Relaxed structures: Fm-3m NaF(100) on C2/c LuNbO4(110)

6 cells of NaF(100) on 2 of LuNbO4(110), with [01-1] along [1-10]; the film is strained by +0.9% and −4.7% in the plane and +0.9% along its normal. The learned potential PET-MAD placed the film on the substrate, for up to three pairs of terminations. DFT then relaxed up to 6 Å on each side of the interface, with the rest of the substrate held and the rest of the film rigid, and the same atoms of each slab alone.

The interface (48 F, 16 Lu, 48 Na, 16 Nb and 64 O atoms), relaxed in r2SCAN+rVV10:
192
Lattice="-2.3364 5.9421 0 -7.7014 -5.9421 0 0 0 50.4" pbc="T T F"
O -6.179 -0.088 6.976
O -1.161 -0.088 6.976
Lu -7.576 -1.725 7.509
Lu -2.557 -1.725 7.509
O -6.718 -3.754 7.593
O -4.036 2.189 7.593
O -6.474 2.716 7.911
O -1.455 2.716 7.911
Nb -7.928 -5.079 8.241
Nb -5.246 0.863 8.241
O -8.918 -0.456 8.595
O -3.899 -0.456 8.595
O -6.52 -1.672 9.266
O -3.837 4.271 9.266
Nb -5.32 -3.134 9.398
Nb -2.637 2.808 9.398
O -6.373 0.99 9.837
O -1.354 0.99 9.837
O -6.509 -4.338 10.286
O -3.826 1.604 10.286
O -4.173 -2.398 10.665
Lu -7.922 -0.463 10.681
Lu -2.903 -0.463 10.681
O -1.491 3.544 10.665
Lu -8.068 -3.948 11.86
O -6.819 -2.035 11.876
Lu -5.386 1.994 11.86
O -4.136 3.907 11.876
O -9.453 -0.109 12.294
O -4.435 -0.109 12.294
O -6.944 0.505 12.589
O -1.925 0.505 12.589
Nb -5.581 -1.422 13.095
Nb -2.899 4.52 13.095
O -4.37 -2.797 13.397
O -1.688 3.146 13.397
O -6.966 -3.868 13.813
O -4.283 2.074 13.813
Nb -8.091 0.7 14.115
Nb -3.072 0.7 14.115
O -6.728 -1.228 14.621
O -1.71 -1.228 14.621
O -9.238 -0.614 14.916
O -4.219 -0.614 14.916
Lu -8.264 -2.716 15.33
Lu -5.581 3.226 15.33
O -6.88 1.321 15.377
O -1.861 1.321 15.377
O -7.139 -4.277 16.474
Lu -5.755 -0.239 16.522
Lu -0.736 -0.239 16.522
O -4.456 1.666 16.474
O -4.781 -2.341 16.936
O -2.098 3.601 16.936
O -7.29 -1.727 17.231
O -2.271 -1.727 17.231
Nb -5.928 -3.655 17.736
Nb -3.245 2.288 17.736
O -7.053 0.913 18.039
O -2.034 0.913 18.039
O -9.648 -0.159 18.455
O -4.629 -0.159 18.455
Nb -8.437 -1.533 18.757
Nb -3.418 -1.533 18.757
O -7.074 -3.46 19.263
O -4.392 2.482 19.263
O -4.561 -2.848 19.559
O -1.878 3.09 19.563
O -7.21 -0.907 19.989
O -2.185 -0.912 19.983
Lu -5.932 0.993 19.968
Lu -0.924 0.993 19.97
O -4.828 -0.575 21.14
Lu -3.421 3.454 21.149
O -2.151 5.368 21.132
Lu -6.098 -2.476 21.154
O -7.47 1.405 21.543
O -2.446 1.377 21.578
O -7.627 -3.952 21.92
O -4.941 1.984 21.914
Nb -3.65 0.124 22.404
Nb -8.663 0.153 22.361
O -7.492 -1.299 22.576
O -2.478 -1.334 22.577
O -5.091 -2.465 23.223
O -2.402 3.45 23.203
Nb -6.084 2.148 23.479
Nb -1.081 2.106 23.486
O -7.51 -5.678 23.853
O -4.849 0.273 23.87
O -7.3 0.844 24.206
O -2.234 0.782 24.233
Lu -6.402 -1.176 24.365
Lu -3.663 4.695 24.37
O -7.771 -2.974 24.78
O -5.109 2.982 24.792
Na -6.759 -4.967 25.922
F -2.627 4.554 26.244
F -6.564 -0.768 26.468
Na -5.897 1.513 26.909
Na -3.083 2.397 26.963
Na -7.74 -2.543 27.117
F -5.64 -3.521 27.159
Na -4.64 -1.593 27.344
F -1.005 1.503 27.274
F -3.957 0.449 27.351
Na -1.924 -0.413 27.465
F -4.985 3.482 27.5
F -7.778 -2.418 29.416
Na -5.705 -3.525 29.459
Na -0.913 1.497 29.544
F -4.847 -1.494 29.591
Na -6.883 -0.471 29.635
Na -3.933 0.526 29.594
F -5.992 1.464 29.571
F -2.969 2.491 29.579
F -1.837 -0.493 29.666
F -8.929 0.455 29.653
Na -5.067 3.429 29.661
Na -2.135 4.466 29.68
F -5.71 -3.461 31.877
Na -7.752 -2.478 31.887
Na -4.809 -1.489 31.894
F -6.873 -0.501 31.912
Na -1.854 -0.483 31.925
Na -8.935 0.503 31.916
F -3.926 0.499 31.905
Na -5.993 1.489 31.898
F -0.952 1.499 31.895
Na -3.011 2.467 31.906
F -5.076 3.464 31.925
F -2.115 4.449 31.929
Na -5.703 -3.464 34.214
F -7.766 -2.473 34.214
F -4.809 -1.483 34.214
Na -6.872 -0.493 34.214
F -1.853 -0.493 34.214
F -8.934 0.498 34.214
Na -3.915 0.498 34.214
F -5.977 1.488 34.214
Na -0.959 1.488 34.214
F -3.021 2.478 34.214
Na -5.083 3.469 34.214
Na -2.127 4.459 34.214
F -5.703 -3.464 36.508
Na -7.766 -2.473 36.508
Na -4.809 -1.483 36.508
F -6.872 -0.493 36.508
Na -1.853 -0.493 36.508
Na -8.934 0.498 36.508
F -3.915 0.498 36.508
Na -5.977 1.488 36.508
F -0.959 1.488 36.508
Na -3.021 2.478 36.508
F -5.083 3.469 36.508
F -2.127 4.459 36.508
Na -5.703 -3.464 38.801
F -7.766 -2.473 38.801
F -4.809 -1.483 38.801
Na -6.872 -0.493 38.801
F -1.853 -0.493 38.801
F -8.934 0.498 38.801
Na -3.915 0.498 38.801
F -5.977 1.488 38.801
Na -0.959 1.488 38.801
F -3.021 2.478 38.801
Na -5.083 3.469 38.801
Na -2.127 4.459 38.801
F -5.697 -3.459 41.103
Na -7.759 -2.471 41.111
Na -4.802 -1.48 41.111
F -6.865 -0.488 41.103
Na -1.846 -0.49 41.111
Na -8.927 0.5 41.111
F -3.908 0.502 41.103
Na -5.971 1.491 41.111
F -0.952 1.493 41.103
Na -3.014 2.481 41.111
F -5.077 3.474 41.103
F -2.12 4.464 41.103
Na -5.702 -3.465 43.398
F -7.764 -2.474 43.438
F -4.808 -1.484 43.438
Na -6.871 -0.494 43.398
F -1.851 -0.493 43.438
F -8.932 0.497 43.438
Na -3.914 0.496 43.398
F -5.976 1.488 43.438
Na -0.958 1.486 43.398
F -3.019 2.478 43.438
Na -5.082 3.467 43.398
Na -2.126 4.457 43.398

The strained slab of Fm-3m NaF(100) alone (48 F and 48 Na atoms), relaxed in r2SCAN+rVV10:
96
Lattice="-2.3364 5.9421 0 -7.7014 -5.9421 0 0 0 30.24" pbc="T T F"
F -5.708 -3.457 7.054
Na -7.771 -2.468 7.073
Na -4.814 -1.476 7.065
F -6.876 -0.486 7.052
Na -1.857 -0.486 7.071
Na -8.937 0.504 7.067
F -3.919 0.504 7.052
Na -5.982 1.495 7.071
F -0.963 1.495 7.052
Na -3.025 2.485 7.066
F -5.088 3.476 7.052
F -2.131 4.466 7.054
Na -5.708 -3.456 9.367
F -7.77 -2.466 9.371
F -4.814 -1.476 9.369
Na -6.875 -0.486 9.365
F -1.857 -0.485 9.371
F -8.938 0.505 9.369
Na -3.919 0.504 9.366
F -5.982 1.495 9.37
Na -0.963 1.495 9.364
F -3.026 2.486 9.369
Na -5.088 3.476 9.366
Na -2.132 4.466 9.365
F -5.707 -3.456 11.676
Na -7.77 -2.466 11.677
Na -4.813 -1.476 11.675
F -6.876 -0.485 11.675
Na -1.857 -0.485 11.677
Na -8.938 0.505 11.675
F -3.919 0.505 11.676
Na -5.982 1.495 11.677
F -0.963 1.496 11.675
Na -3.025 2.486 11.675
F -5.087 3.476 11.675
F -2.131 4.467 11.676
Na -5.708 -3.456 13.981
F -7.77 -2.465 13.981
F -4.814 -1.475 13.981
Na -6.876 -0.485 13.981
F -1.857 -0.485 13.981
F -8.938 0.506 13.981
Na -3.919 0.506 13.981
F -5.982 1.496 13.981
Na -0.963 1.496 13.981
F -3.025 2.486 13.981
Na -5.088 3.477 13.981
Na -2.131 4.467 13.981
F -5.708 -3.456 16.275
Na -7.77 -2.465 16.275
Na -4.814 -1.475 16.275
F -6.876 -0.485 16.275
Na -1.857 -0.485 16.275
Na -8.938 0.506 16.275
F -3.919 0.506 16.275
Na -5.982 1.496 16.275
F -0.963 1.496 16.275
Na -3.025 2.486 16.275
F -5.088 3.477 16.275
F -2.131 4.467 16.275
Na -5.708 -3.456 18.568
F -7.77 -2.465 18.568
F -4.814 -1.475 18.568
Na -6.876 -0.485 18.568
F -1.857 -0.485 18.568
F -8.938 0.506 18.568
Na -3.919 0.506 18.568
F -5.982 1.496 18.568
Na -0.963 1.496 18.568
F -3.025 2.486 18.568
Na -5.088 3.477 18.568
Na -2.131 4.467 18.568
F -5.701 -3.451 20.87
Na -7.763 -2.463 20.878
Na -4.807 -1.472 20.878
F -6.869 -0.48 20.87
Na -1.85 -0.482 20.878
Na -8.931 0.508 20.878
F -3.913 0.51 20.87
Na -5.975 1.499 20.878
F -0.956 1.501 20.87
Na -3.018 2.489 20.878
F -5.081 3.482 20.87
F -2.125 4.472 20.87
Na -5.707 -3.458 23.165
F -7.769 -2.466 23.205
F -4.812 -1.476 23.205
Na -6.875 -0.486 23.165
F -1.856 -0.485 23.205
F -8.937 0.505 23.205
Na -3.919 0.504 23.165
F -5.98 1.496 23.205
Na -0.962 1.494 23.165
F -3.024 2.486 23.205
Na -5.087 3.475 23.165
Na -2.13 4.465 23.165
